Relaxed structures: amorphous SiO2/HfO2 with an oxide layer of 75% Mg and 25% In

Each slab has the added oxide between SiO2 below and HfO2 above. Learned potentials melted, quenched and relaxed it. DFT then relaxed only its middle, for up to 12 steps.

A slab (Hf24In2Mg6O105Si24), relaxed in r2SCAN:
161
Lattice="10.5 0 0 0 10.5 0 0 0 28" pbc="T T F"
O 0.8 4.905 5.093
O 2.121 7.28 5.077
O 0.813 2.128 5.438
O 10.127 7.461 5.448
O 3.674 9.359 5.382
O 4.831 1.484 5.487
O 3.021 3.514 5.554
Si 0.868 6.426 5.661
O 6.137 9.443 5.717
Si 1.425 3.586 5.841
O 0.05 10.174 5.851
Si 3.241 7.932 6.049
Si 4.831 10.38 5.961
Si 4.372 2.923 6.242
O 5.405 4.219 6.227
O 4.287 6.705 6.233
Si 9.913 8.779 6.401
O 6.742 6.724 6.47
Si 0.687 0.964 6.588
O 8.355 8.876 6.631
Si 6.857 8.357 6.713
Si 5.452 5.758 6.84
O 2.126 0.716 7.331
O 1.055 6.288 7.279
O 1.073 3.748 7.417
O 2.691 8.242 7.566
O 4.603 10.493 7.553
O 10.264 1.556 7.812
O 4.023 2.496 7.785
O 0.096 8.623 7.864
Si 3.498 0.993 8.183
Si 1.317 7.613 8.169
O 6.269 8.581 8.199
O 5.309 5.519 8.447
Si 0.381 2.865 8.571
O 1.601 2.507 9.519
O 9.569 3.282 9.514
O 1.172 7.314 9.727
O 3.687 0.944 9.815
Si 6.444 8.616 9.82
Si 5.323 5.915 10
O 3.779 6.356 10.309
O 6.388 7.074 10.315
O 9.524 0.76 10.432
Mg 3.147 2.938 10.436
O 5.098 9.316 10.389
O 7.797 9.267 10.432
O 2.336 9.449 10.609
Si 9.362 2.333 10.835
Si 3.788 10.129 10.842
O 5.633 4.646 10.953
Si 1.256 8.306 11.016
O 2.041 4.643 11.332
Si 9.029 9.966 11.271
O 10.313 8.934 11.421
Si 2.903 6.032 11.636
O 7.999 2.41 11.743
O 0.089 2.714 11.824
O 4.167 2.947 12.114
O 2.02 7.305 12.057
O 3.967 0.015 12.378
Si 0.936 3.938 12.394
Si 5.038 4.287 12.453
O 8.488 0.055 12.712
O -0.001 5.144 12.836
O 4.016 5.616 12.778
Si 7.778 1.518 13.137
O 1.84 3.217 13.534
O 6.251 1.203 13.629
In 3.42 1.57 13.661
O 6.038 4.217 13.676
Mg 5.347 9.919 13.955
Si 10.213 5.952 14.247
O 0.768 7.167 14.298
O 8.277 2.365 14.442
O 8.711 6.372 14.395
O 6.138 8.193 14.39
O 3.115 8.125 15.025
O 3.976 0.219 15.123
O 4.08 2.891 15.105
Hf 4.683 6.968 15.067
Hf 6.084 2.888 15.276
O 0.334 4.836 15.349
O 0.688 9.532 15.348
Si 1.491 8.14 15.395
Hf 2.261 3.861 15.494
Mg 7.941 7.747 15.495
O 3.579 5.384 15.575
Mg 9.745 2.785 15.737
O 1.262 2.237 16.197
O 5.955 1.473 16.757
O 5.56 6.762 16.823
O 1.373 7.285 16.813
O 6.031 4.066 16.885
O 8.536 9.108 16.858
O 9.08 1.303 17.017
In 0.414 0.201 17.088
O 8.969 6.583 17.128
Hf 4.053 0.141 17.159
O 9.163 3.984 17.193
O 5.686 9.446 17.166
O 2.076 4.507 17.426
O 2.292 9.775 17.367
Hf 7.402 0.144 17.529
Hf 0.15 5.538 17.548
Mg 3.953 5.452 17.583
Mg 7.384 5.444 17.659
O 3.743 1.832 18.209
Hf 5.715 2.93 18.648
O 3.668 7.055 18.629
Hf 9.142 2.706 18.737
Hf 2.058 2.918 18.72
Hf 5.486 8.032 18.674
Hf 8.98 8.033 18.657
Hf 1.985 8.21 18.672
O 0.493 1.695 18.758
O 7.344 1.654 18.934
O 7.203 6.998 18.92
O 0.301 6.897 19.013
O 0.177 9.435 18.958
O 4.049 4.176 19.117
O 3.998 9.551 19.149
O 0.278 4.198 19.164
O 7.325 4.162 19.163
O 7.425 9.515 19.179
O 2.103 3.068 20.78
O 5.6 3.07 20.782
O 9.102 3.065 20.784
O 2.103 8.316 20.796
O 5.601 8.318 20.796
O 9.101 8.314 20.795
O 2.103 0.342 20.983
O 5.605 0.343 20.986
O 9.103 0.337 20.988
O 2.102 5.594 20.981
O 5.608 5.594 20.986
O 9.105 5.592 20.982
Hf 0.353 4.48 21.266
Hf 3.854 4.482 21.266
Hf 7.355 4.48 21.269
Hf 0.354 9.728 21.279
Hf 3.853 9.73 21.279
Hf 7.352 9.728 21.281
Hf 2.104 1.819 22.365
Hf 5.604 1.818 22.367
Hf 9.104 1.814 22.368
Hf 2.104 7.061 22.375
Hf 5.605 7.063 22.377
Hf 9.105 7.06 22.375
O 0.356 3.109 22.737
O 3.85 3.11 22.737
O 7.349 3.107 22.739
O 0.354 0.67 22.798
O 3.854 0.671 22.796
O 7.354 0.669 22.801
O 0.353 5.914 22.797
O 3.853 5.915 22.795
O 7.359 5.914 22.8
O 0.354 8.356 22.751
O 3.852 8.356 22.751
O 7.349 8.354 22.753

A slab (Hf24In2Mg6O105Si24), relaxed in r2SCAN:
161
Lattice="10.5 0 0 0 10.5 0 0 0 28" pbc="T T F"
O 8.537 1.519 5.138
O 7.318 6.586 5.24
O 7.627 9.33 5.174
O 8.149 4.062 5.413
O 9.685 7.836 5.37
O 0.241 3.421 5.48
O 1.026 5.926 5.644
Si 9.214 2.897 5.797
O 5.529 4.662 5.785
Si 8.112 7.9 5.804
Si 7.677 0.293 5.868
O 2.837 4.144 6.032
Si 7.079 5.138 5.974
Si 0.442 7.311 6.223
O 6.146 0.677 6.302
Si 1.261 4.443 6.282
O 1.574 8.473 6.488
Si 4.309 4.074 6.71
O 4.557 2.524 7.023
O 8.451 0.153 7.286
O 9.367 2.627 7.395
O 7.882 7.853 7.425
Si 5.653 1.527 7.621
O 7.405 5.312 7.566
O 10.353 6.924 7.673
O 3.285 7.091 7.786
O 0.984 4.418 7.901
Si 2.449 8.462 7.872
O 4.376 4.827 8.145
Si 8.473 1.536 8.155
O 7.002 2.208 8.224
O 3.362 9.729 8.22
Si 7.291 6.694 8.414
O 5.745 7.101 8.562
Si 4.351 6.326 8.721
O 4.975 0.919 8.955
Si 0.064 7.413 9.22
O 1.524 8.255 9.195
Si 0.846 4.496 9.536
Si 4.004 10.292 9.622
O 8.987 1.271 9.678
O 8.089 6.522 9.759
O 9.751 8.555 9.945
O 0.315 5.966 9.96
O 10.365 3.367 10.202
O 3.959 6.39 10.264
O 2.23 4.221 10.383
O 2.631 0.226 10.457
O 4.872 9.285 10.466
Mg 0.78 9.628 10.596
Si 9.75 2.043 10.881
Si 7.915 6.243 11.316
O 8.088 4.679 11.547
O 0.286 0.97 11.571
Si 4.686 6.221 11.673
O 6.318 6.597 11.66
Si 2.608 4.356 11.964
Mg 5.674 8.612 11.97
O 4.28 4.712 12.107
O 8.865 7.147 12.192
O 8.825 2.375 12.252
O 0.839 8.548 12.348
In 2.412 0.995 12.377
O 4.744 1.257 12.539
O 1.709 5.444 12.738
O 4.241 7.333 12.701
O 2.686 2.979 12.775
Si 8.301 3.835 12.921
Si 9.858 8.211 12.957
O 9.03 9.554 13.203
Mg 2.509 7.996 13.351
O 3.304 9.84 13.449
Mg 9.905 0.838 13.506
O 6.036 9.617 13.542
Si 4.746 0.069 13.701
In 4.915 2.934 13.708
O 6.863 3.909 13.706
O 9.501 4.434 13.789
O 1.233 1.313 14.304
O 10.132 7.416 14.373
Hf 0.591 5.513 14.465
Mg 7.634 9.884 14.606
O 4.814 0.954 15.041
Hf 5.956 5.896 15.012
O 2.106 6.894 15.028
O 8.873 0.843 15.101
O 4.49 4.315 15.099
O 7.599 6.93 15.168
O 1.276 3.877 15.35
Si 1.539 2.301 15.543
O 4.618 7.196 15.499
Si 3.181 7.107 16.251
Hf 9.16 7.585 16.327
O 2.923 2.172 16.421
O 10.028 5.667 16.397
O 8.027 9.312 16.461
O 0.46 1.995 16.797
O 6.056 5.248 16.832
O 0.022 9.161 16.875
O 5.486 9.441 16.876
Hf 9.333 0.423 16.978
Hf 4.458 0.542 17.122
O 5.537 2.292 17.089
O 8.443 2.356 17.123
O 2.803 8.426 17.103
Hf 4.336 3.983 17.199
O 3.152 5.796 17.235
Hf 9.691 3.897 17.329
O 8.135 7.326 18.073
O 2.826 0.328 18.322
Hf 6.799 9.136 18.287
Hf 1.404 9.11 18.376
O 7.997 0.347 18.509
Hf 1.766 2.031 18.531
Hf 6.972 2.23 18.502
O 2.978 3.615 18.61
O 8.244 4.313 18.566
Hf 6.878 5.821 18.579
Mg 1.825 5.525 18.707
O 0.437 3.85 18.839
O 0.313 0.44 18.905
O 5.566 0.515 18.916
O 0.735 7.339 18.927
O 5.641 4.001 18.954
O 5.697 7.45 18.974
O 1.576 2.164 20.611
O 6.824 2.169 20.591
O 1.575 5.669 20.614
O 6.822 5.673 20.593
O 1.576 9.171 20.613
O 6.821 9.18 20.589
O 4.295 2.171 20.795
O 9.549 2.166 20.799
O 4.292 5.673 20.791
O 9.549 5.67 20.801
O 4.293 9.172 20.793
O 9.549 9.168 20.797
Hf 0.167 0.417 21.093
Hf 5.412 0.422 21.073
Hf 0.164 3.917 21.096
Hf 5.41 3.922 21.074
Hf 0.165 7.42 21.096
Hf 5.41 7.424 21.072
Hf 2.831 2.168 22.193
Hf 8.072 2.167 22.18
Hf 2.831 5.67 22.194
Hf 8.072 5.67 22.18
Hf 2.831 9.17 22.194
Hf 8.072 9.171 22.178
O 6.779 3.924 22.547
O 6.779 7.429 22.543
O 1.536 0.422 22.571
O 3.98 0.419 22.611
O 6.78 0.426 22.55
O 9.222 0.416 22.612
O 1.534 3.919 22.57
O 3.978 3.921 22.609
O 9.218 3.917 22.611
O 1.535 7.421 22.571
O 3.979 7.42 22.61
O 9.219 7.42 22.613

A slab (Hf24In2Mg6O105Si24), relaxed in r2SCAN:
161
Lattice="10.5 0 0 0 10.5 0 0 0 28" pbc="T T F"
O 0.289 7.352 5.107
O 8.168 8.371 5.106
O 5.524 9.154 5.237
O 7.539 0.433 5.266
O 8.546 5.795 5.315
O 2.95 8.216 5.312
O 7.878 3.098 5.641
Si 9.219 7.242 5.64
Si 7.068 9.426 5.707
O 3.415 0.221 5.968
O 9.895 1.526 6.034
O 10.325 4.081 6.012
Si 1.636 7.568 6.034
Si 4.06 9.236 5.967
Si 8.265 1.59 6.143
Si 8.732 4.411 6.134
O 1.94 2.366 6.161
Si 0.412 2.685 6.577
O 2.099 6.208 6.806
Si 2.875 1.327 7.011
O 1.203 8.597 7.223
O 9.375 7.399 7.257
O 7.112 9.356 7.339
O 4.313 8.902 7.518
O 7.849 1.303 7.721
O 4.19 2.051 7.657
O 8.316 4.594 7.678
Si 10.303 8.498 8.021
O 9.588 9.929 7.971
O 1.874 0.763 8.201
O 0.317 2.795 8.206
O 5.764 4.244 8.207
O 3.12 4.274 8.232
Si 2.657 5.803 8.281
Si 8.041 10.284 8.307
Si 4.426 3.384 8.56
O 3.954 6.67 8.737
Si 7.213 4.667 8.892
Si 4.127 8.249 8.981
Si 0.988 1.71 9.236
O 1.572 6.166 9.426
O 7.068 6.057 9.642
O 0.074 8.241 9.577
O 2.736 8.597 9.791
O 7.508 10.394 9.819
O 5.37 8.729 9.898
O 4.627 2.943 10.099
O 7.779 3.661 10.095
Si 1.468 7.626 10.13
O 10.385 1.018 10.223
O 1.941 2.57 10.21
Mg 8.578 1.918 10.282
Si 6.234 9.791 10.737
O 5.274 0.554 11.081
Mg 7.769 5.486 11.307
Si 4.844 2.078 11.419
O 1.259 7.59 11.722
Si 2.097 3.021 11.755
O 9.186 6.529 11.914
O 6.931 9.193 12.041
O 2.215 4.551 12.064
O 8.34 1.344 12.164
O 3.462 2.158 12.272
O 6.007 2.738 12.321
In 0.203 0.374 12.538
Si 10.336 7.391 12.509
O 1.022 2.231 12.72
O 9.77 8.973 12.829
Si 7.338 2.227 13.096
O 7.962 3.651 13.618
O 6.613 5.99 13.638
Mg 2.295 5.501 13.717
Hf 7.842 9.797 13.695
O 0.401 6.631 13.879
O 2.048 10.298 13.858
O 6.87 1.083 14.182
Mg 2.386 1.824 14.218
O 9.527 0.707 14.394
O 3.33 7.915 14.419
Si 7.348 4.867 14.562
O 4.16 5.387 14.576
O 5.985 9.084 14.554
Hf 5.219 7.111 14.698
Si 2.347 9.115 14.946
O 2.204 3.854 14.952
O 4.146 2.021 15.111
O 8.454 8.702 15.326
In 5.151 0.287 15.392
O 8.482 5.593 15.464
Hf 9.936 7.255 15.55
O 1.003 8.531 15.616
Si 10.075 1.443 15.711
O 6.429 4.066 15.71
O 1.146 1.74 15.755
Hf 4.302 3.856 15.869
O 9.563 2.943 16.292
O 3.259 9.777 16.262
O 5.766 6.634 16.504
Hf 1.079 3.792 16.575
O 0.155 5.665 16.784
O 6.575 0.355 16.932
O 9.651 0.511 17
Mg 8.105 4.211 17.059
O 2.919 4.631 17.224
Hf 8.163 9.5 17.318
O 9.581 8.038 17.5
O 4.679 2.56 17.823
O 0.966 2.66 18.312
Hf 2.924 9.298 18.269
O 7.897 2.699 18.425
O 1.647 7.708 18.403
O 7.037 8.425 18.424
Hf 6.133 1.469 18.529
Hf 6.162 6.734 18.457
O 4.271 7.753 18.476
Hf 9.646 1.738 18.637
Hf 2.972 6.128 18.605
Hf 10.169 6.535 18.596
O 8.227 5.637 18.677
Mg 2.784 1.838 18.8
O 1.549 0.057 19.012
O 4.52 0.111 19.021
O 8.3 0.161 19.076
O 4.779 5.299 19.11
O 1.174 5.266 19.154
O 2.949 1.314 20.698
O 6.446 1.311 20.697
O 9.949 1.309 20.696
O 2.942 6.563 20.692
O 6.449 6.56 20.694
O 9.951 6.56 20.694
O 2.947 4.036 20.887
O 6.449 4.035 20.888
O 9.948 4.031 20.883
O 2.949 9.288 20.889
O 6.448 9.284 20.886
O 9.949 9.284 20.885
Hf 1.197 5.154 21.176
Hf 4.698 5.152 21.176
Hf 8.2 5.151 21.177
Hf 1.199 10.404 21.179
Hf 4.699 10.405 21.18
Hf 8.199 10.402 21.179
Hf 2.948 2.569 22.281
Hf 6.448 2.567 22.279
Hf 9.948 2.567 22.279
Hf 2.947 7.817 22.277
Hf 6.448 7.817 22.276
Hf 9.948 7.816 22.277
O 8.198 1.275 22.648
O 4.694 6.527 22.643
O 8.2 6.525 22.646
O 1.198 1.276 22.652
O 4.699 1.277 22.653
O 1.196 3.718 22.706
O 4.697 3.719 22.706
O 8.2 3.718 22.706
O 1.198 6.525 22.65
O 1.197 8.967 22.706
O 4.699 8.967 22.706
O 8.197 8.966 22.705

A slab (Hf24In2Mg6O105Si24), relaxed in r2SCAN:
161
Lattice="10.5 0 0 0 10.5 0 0 0 28" pbc="T T F"
O 8.62 4.161 5.048
O 5.714 4.137 5.24
O 0.747 5.16 5.206
O 2.702 7.331 5.333
O 5.277 7.773 5.52
O 3.892 2.138 5.668
Si 7.195 4.681 5.718
O 7.341 6.293 5.657
O 3.81 9.864 5.845
Si 10.064 4.243 5.868
Si 2.022 5.938 5.923
O 3.202 4.806 5.956
Si 4.367 3.67 6.091
Si 3.845 8.242 6.088
O 0.061 2.708 6.217
O 7.486 8.92 6.306
Si 6.628 7.547 6.374
O 9.301 0.423 6.486
Si 3.911 0.792 6.626
Si 8.727 9.537 7.137
O 9.757 8.275 7.219
Si 9.943 1.676 7.341
O 7.202 4.192 7.256
O 9.688 4.899 7.319
O 1.394 6.51 7.305
O 2.667 0.768 7.637
O 5.21 1.019 7.622
O 4.679 3.568 7.68
O 3.847 7.892 7.692
O 6.277 7.185 7.941
Si 0.535 7.675 8.026
Si 8.517 4.153 8.176
O 8.979 2.593 8.293
O 1.433 8.998 8.27
O 0.371 0.977 8.472
Si 5.148 2.332 8.609
O 8.257 10.079 8.588
Si 1.675 0.043 8.674
Si 4.896 7.31 8.798
O 6.578 2.61 9.358
O 8.157 5.086 9.426
O 0.027 7.013 9.427
O 4.42 6.067 9.714
O 5.192 8.544 9.837
O 4.184 1.988 9.926
Si 8.534 9.999 10.149
O 2.013 0.045 10.265
O 10.075 9.825 10.512
O 2.02 5.777 10.629
O 7.834 8.62 10.61
O 7.98 0.847 10.838
Si 7.159 2.227 10.836
Si 0.53 6.323 10.794
Si 8.425 5.02 10.993
Si 3.524 6.154 11.103
O 10.046 5.056 11.213
Si 0.713 0.235 11.277
O 8.079 3.477 11.403
Si 4.829 8.788 11.393
Si 4.427 1.496 11.495
O 0.362 1.733 11.452
O 3.615 7.718 11.639
O 4.511 10.341 11.641
O 5.943 2.021 11.844
O 7.722 6.241 11.786
O 0.446 7.347 12.007
Si 7.63 7.867 12.006
O 3.936 5.236 12.335
O 6.08 8.271 12.419
Mg 10.127 3.083 12.466
O 3.591 2.062 12.741
O 0.783 9.856 12.684
O 8.791 8.42 13.019
Si 10.453 8.479 13.034
Mg 2.865 3.839 13.442
O 0.954 3.769 13.722
O 8.937 2.796 13.975
Mg 4.293 6.301 14.007
Mg 4.675 1.349 14.444
O 3.885 8.194 14.445
O 0.507 8.189 14.509
O 6.202 10.472 14.562
O 5.94 2.818 14.918
O 6.089 6.596 14.945
Mg 2.217 9.198 14.907
O 3.38 4.964 15.033
In 7.657 1.632 15.079
Hf 5.638 8.647 15.115
Hf 10.322 3.547 15.314
O 3.279 0.285 15.351
O 9.661 5.528 15.395
In 6.531 4.66 15.739
O 0.07 1.601 15.823
Hf 10.305 7.123 16.17
O 8.214 3.626 16.564
O 8.85 8.44 16.647
O 8.185 0.511 16.727
O 1.739 6.775 16.702
O 1.368 3.957 16.834
O 1.419 9.323 16.921
Hf 3.005 5.181 16.968
O 5.107 9.13 16.976
O 4.984 4.518 17.144
Hf 3.217 0.172 17.33
Hf 10.167 0.345 17.28
O 4.675 1.436 17.646
Mg 6.495 0.367 17.768
O 1.752 1.238 18.017
O 6.83 7.014 18.292
O 10.29 7.083 18.324
O 3.488 6.835 18.409
O 9.891 1.891 18.517
Hf 1.683 7.979 18.489
Hf 1.172 3.037 18.637
Hf 5.175 3.167 18.625
Hf 8.375 3.27 18.579
Hf 8.513 8.13 18.598
O 6.854 1.985 18.708
Hf 5.192 7.967 18.682
O 3.11 3.986 18.904
O 3.236 9.397 19.007
O 10.073 9.599 19.03
O 10.15 4.321 19.117
O 6.74 4.414 19.144
O 6.75 9.458 19.096
O 1.455 3.087 20.719
O 4.954 3.092 20.717
O 8.462 3.087 20.719
O 1.458 8.336 20.727
O 4.957 8.341 20.724
O 8.466 8.336 20.728
O 1.454 0.364 20.922
O 4.956 0.366 20.916
O 8.459 0.363 20.921
O 1.457 5.615 20.92
O 4.958 5.619 20.912
O 8.459 5.615 20.916
Hf 3.208 4.504 21.2
Hf 6.707 4.505 21.2
Hf 10.208 4.502 21.205
Hf 3.204 9.753 21.209
Hf 6.706 9.754 21.208
Hf 10.208 9.751 21.213
Hf 1.455 1.842 22.307
Hf 4.955 1.842 22.301
Hf 8.456 1.839 22.305
Hf 1.458 7.087 22.311
Hf 4.959 7.089 22.306
Hf 8.461 7.086 22.31
O 3.206 0.696 22.731
O 6.704 0.696 22.729
O 10.204 0.694 22.735
O 3.205 3.137 22.675
O 6.704 3.136 22.671
O 10.206 3.135 22.68
O 3.211 5.942 22.728
O 6.708 5.942 22.727
O 10.207 5.94 22.733
O 3.206 8.385 22.683
O 6.709 8.384 22.68
O 10.211 8.383 22.689

A slab (Hf24In2Mg6O105Si24), relaxed in r2SCAN:
161
Lattice="10.5 0 0 0 10.5 0 0 0 28" pbc="T T F"
O 6.755 5.609 5.228
O 3.919 6.022 5.218
O 9.316 6.219 5.235
O 10.026 8.776 5.234
O 8.464 3.611 5.402
O 1.366 6.71 5.401
O 8.96 0.891 5.617
Si 8.218 5.173 5.801
Si 10.4 7.28 5.802
O 2.693 2.35 5.915
Si 5.292 5.45 5.901
O 5.055 3.831 5.969
O 0.951 0.298 6.082
Si 9.948 10.167 6.085
Si 8.991 2.382 6.321
Si 2.692 6.386 6.252
O 4.995 1.237 6.609
Si 4.161 2.634 6.587
O 0.071 2.704 6.594
Si 1.38 1.749 6.68
O 3.12 7.67 7.146
O 5.299 9.043 7.221
O 2.547 5.173 7.345
O 5.401 6.365 7.268
O 8.339 5.241 7.42
O 10.437 7.407 7.433
O 9.418 9.768 7.583
Si 5.199 0.071 7.735
O 8.08 2.36 7.675
Si 4.609 7.704 7.803
O 3.86 3.095 8.109
O 1.715 1.569 8.244
O 6.625 0.3 8.443
Si 9.597 8.398 8.433
O 3.906 0.121 8.714
Si 3.162 4.442 8.673
O 8.208 7.57 8.702
Si 8.342 5.941 8.861
Si 7.337 1.706 8.963
Si 2.637 0.882 9.39
O 4.771 7.749 9.396
O 6.191 2.595 9.561
O 1.911 4.179 9.633
O 4.205 5.255 9.646
O 9.709 5.699 9.698
O 7.174 5.369 9.841
O 10.274 8.26 9.933
O 8.608 1.417 9.956
O 1.831 10.314 10.373
O 3.063 2.055 10.467
Si 4.364 6.638 10.515
Mg 1.635 8.228 10.754
O 0.413 2.64 10.9
Si 9.862 6.821 10.874
Mg 4.99 2.479 10.989
Si 1.904 3.265 10.988
Si 9.534 1.818 11.21
O 3.132 7.217 11.282
Si 7.166 5.827 11.385
O 5.632 6.44 11.621
O 8.379 6.899 11.592
O 10.088 0.394 11.769
O 0.622 6.659 11.753
Si 1.14 0.008 11.971
O 2.59 3.937 12.237
O 8.726 2.691 12.281
O 6.089 2.318 12.447
O 1.314 9.038 12.545
O 7.148 4.777 12.628
O 1.917 1.151 12.765
Si 7.316 3.078 13.049
Mg 1.951 7.133 13.191
O 3.572 6.268 13.824
Hf 5.436 5.812 13.872
Si 2.119 1.185 14.42
O 5.054 4.026 14.381
In 2.977 4.267 14.367
O 8.881 9.768 14.353
O 3.692 0.803 14.518
O 7.673 2.945 14.614
Mg 0.079 8.899 14.688
O 6.322 0.172 14.797
O 1.68 2.721 14.816
O 0.974 7.156 14.85
Mg 7.217 8.931 14.902
O 1.17 0.035 15.014
O 6.422 7.108 14.952
In 8.532 1.104 15.126
Si 4.919 0.472 15.522
O 2.514 4.911 16.384
O 4.742 9.66 16.503
O 10.169 1.634 16.634
O 5 1.769 16.569
O 7.76 5.049 16.702
O 10.31 8.699 16.721
O 0.034 5.03 16.789
O 5.261 5.129 16.791
Hf 1.212 6.85 16.84
O 2.342 8.648 16.826
O 2.329 1.521 16.923
O 7.511 1.494 16.922
O 7.454 8.62 16.853
Hf 1.217 3.295 17.026
Hf 6.555 3.367 17.032
Hf 6.642 6.713 17.071
Hf 1.241 10.31 17.172
Mg 6.582 10.289 17.523
Hf 3.837 5.092 18.209
Hf 3.83 8.727 18.238
Hf 3.829 1.588 18.343
Hf 9.181 5.076 18.271
O 2.772 6.762 18.277
Hf 9.05 8.601 18.319
Hf 9.029 1.568 18.375
O 2.704 3.418 18.469
O 7.965 3.37 18.513
O 8.031 6.793 18.536
O 5.289 7.096 18.566
O 0.018 3.292 18.718
O 5.282 3.306 18.669
O 0.038 6.896 18.652
O 2.689 10.346 18.677
O 8.065 10.316 18.747
O 0.018 10.42 18.755
O 5.191 10.438 18.827
O 4.128 1.633 20.405
O 9.379 1.638 20.402
O 4.132 5.134 20.405
O 9.382 5.139 20.404
O 4.134 8.639 20.408
O 9.385 8.631 20.406
O 1.403 1.632 20.598
O 6.653 1.634 20.602
O 1.407 5.134 20.601
O 6.657 5.135 20.599
O 1.412 8.633 20.599
O 6.659 8.632 20.601
Hf 0.289 3.384 20.886
Hf 5.539 3.384 20.889
Hf 0.291 6.884 20.889
Hf 5.543 6.883 20.889
Hf 0.292 10.381 20.885
Hf 5.54 10.382 20.89
Hf 2.874 1.632 21.987
Hf 8.124 1.634 21.987
Hf 2.874 5.131 21.989
Hf 8.126 5.134 21.988
Hf 2.878 8.632 21.99
Hf 8.128 8.632 21.989
O 1.725 3.381 22.415
O 4.166 3.383 22.357
O 6.976 3.385 22.416
O 9.416 3.386 22.355
O 1.728 6.883 22.419
O 4.169 6.881 22.358
O 6.979 6.883 22.418
O 9.42 6.883 22.361
O 1.727 10.381 22.414
O 4.169 10.384 22.363
O 6.978 10.382 22.416
O 9.418 10.385 22.353

A slab (Hf24In2Mg6O105Si24), relaxed in r2SCAN:
161
Lattice="10.5 0 0 0 10.5 0 0 0 28" pbc="T T F"
O 9.346 1.275 5.235
O 10.116 6.56 5.22
O 10.09 9.16 5.151
O 9.196 4.045 5.367
O 2.081 8.043 5.46
Si 0.441 7.893 5.732
O 7.469 5.895 5.901
Si 9.2 10.285 5.927
Si 9.087 5.543 6.012
O 7.614 9.796 6.023
O 4.703 9.292 6.051
O 5.853 1.203 6.217
Si 9.341 2.633 6.156
O 4.55 5.86 6.208
Si 3.198 8.731 6.533
Si 6.062 10.117 6.562
O 5.995 3.833 6.678
Si 6.083 5.442 6.674
O 8.076 2.392 7.136
O 0.166 2.857 7.058
O 2.293 9.936 7.127
Si 6.465 2.39 7.16
O 10.027 10.475 7.332
Si 3.392 6.002 7.409
O 0.282 7.858 7.374
O 1.754 5.787 7.475
O 9.614 5.577 7.589
O 3.493 7.612 7.685
Si 1.002 10.329 8.026
O 6.267 6.156 8.117
Si 0.398 6.431 8.184
O 6.15 9.936 8.179
O 3.85 4.76 8.379
O 1.461 1.271 8.608
Si 0.568 2.601 8.6
O 6.029 2.026 8.678
O 7.722 7.886 9.196
O 1.588 3.735 9.27
O 9.714 2.439 9.432
O 0.938 9.413 9.355
Si 7.181 6.356 9.453
Si 6.796 9.203 9.457
Si 3.061 4.245 9.71
O 8.387 5.323 9.739
O 0.391 6.787 9.74
O 4.118 0.513 9.975
Si 5.01 1.808 10.048
Mg 7.998 1.992 10.206
O 7.891 10.19 10.226
O 4.034 3.113 10.284
Si 0.655 8.256 10.399
O 5.649 8.719 10.494
Mg 3.801 9.307 10.625
O 2.981 5.539 10.745
O 6.295 6.296 10.823
O 2.155 8.097 11.085
O 6.141 1.85 11.196
Si 8.919 4.804 11.213
O 9.921 8.667 11.333
O 10.467 4.285 11.415
O 8.052 3.501 11.538
Si 8.522 9.459 11.592
O 0.727 1.53 11.676
Si 2.9 6.757 11.813
Si 6.05 7.475 11.948
O 4.324 7.537 12.094
O 8.774 6.06 12.205
O 7.39 8.519 12.238
Si 0.537 3.062 12.266
O 8.921 0.238 12.497
Mg 6.391 3.362 12.468
Si 10.379 0.828 12.919
O 1.94 3.595 12.858
O 4.664 3.92 13.118
O 2.069 6.463 13.127
O 10.064 2.381 13.506
O 6.307 6.76 13.467
Si 3.263 3.524 13.797
O 0.713 10.426 13.879
O 7.235 4.293 14.146
Hf 8.451 6.081 14.163
O 9.971 4.761 14.392
O 3.24 2.158 14.656
In 5.347 5.363 14.725
Mg 8.734 3.157 14.823
Hf 1.148 5.774 14.792
O 10.144 7.276 14.821
O 3.131 4.749 14.895
Mg 1.959 0.679 15.066
O 7.776 6.631 16.06
O 8.842 1.611 16.248
O 1.782 7.052 16.348
O 4.97 6.965 16.356
O 1.77 9.629 16.418
O 5.185 4.314 16.538
O 1.209 4.514 16.491
O 1.595 1.837 16.605
O 5.148 1.82 16.596
Hf 10.437 8.367 16.56
O 8.568 9.238 16.558
O 5.068 9.477 16.618
O 8.502 4.107 16.671
Hf 3.486 2.886 16.788
Hf 6.747 8.216 16.894
Hf 3.392 8.265 16.994
Mg 6.778 3.003 17.096
In 10.313 2.973 17.102
O 10.157 6.803 17.789
Hf 8.62 0.385 17.969
Hf 8.432 5.562 18.02
Hf 5.2 0.458 18.094
Hf 5.061 5.615 18.115
Hf 1.497 5.685 18.1
Hf 1.581 0.425 18.163
O 3.378 1.522 18.324
O 6.974 1.469 18.309
O 3.262 4.277 18.394
O 3.316 6.819 18.377
O 6.748 6.851 18.355
O 10.471 9.455 18.398
O 10.318 1.447 18.517
O 6.849 9.491 18.518
O 6.748 4.339 18.603
O 10.312 4.431 18.648
O 3.286 9.501 18.57
O 1.564 0.181 20.215
O 5.075 0.176 20.219
O 8.575 0.181 20.216
O 1.559 5.429 20.212
O 5.074 5.426 20.214
O 8.563 5.431 20.215
O 1.564 2.905 20.405
O 5.067 2.9 20.403
O 8.565 2.904 20.407
O 1.569 8.156 20.401
O 5.072 8.153 20.407
O 8.57 8.154 20.412
Hf 3.316 4.019 20.693
Hf 6.816 4.023 20.698
Hf 10.313 4.024 20.696
Hf 3.32 9.272 20.698
Hf 6.823 9.271 20.701
Hf 10.32 9.276 20.699
Hf 1.565 1.439 21.797
Hf 5.068 1.438 21.798
Hf 8.567 1.438 21.798
Hf 1.566 6.689 21.792
Hf 5.069 6.685 21.795
Hf 8.569 6.686 21.799
O 3.317 0.147 22.166
O 6.824 0.148 22.17
O 10.32 0.147 22.172
O 3.316 2.588 22.223
O 6.813 2.589 22.227
O 10.315 2.59 22.225
O 3.317 5.396 22.157
O 6.818 5.396 22.171
O 10.314 5.397 22.167
O 3.317 7.836 22.223
O 6.817 7.838 22.229
O 10.323 7.839 22.225
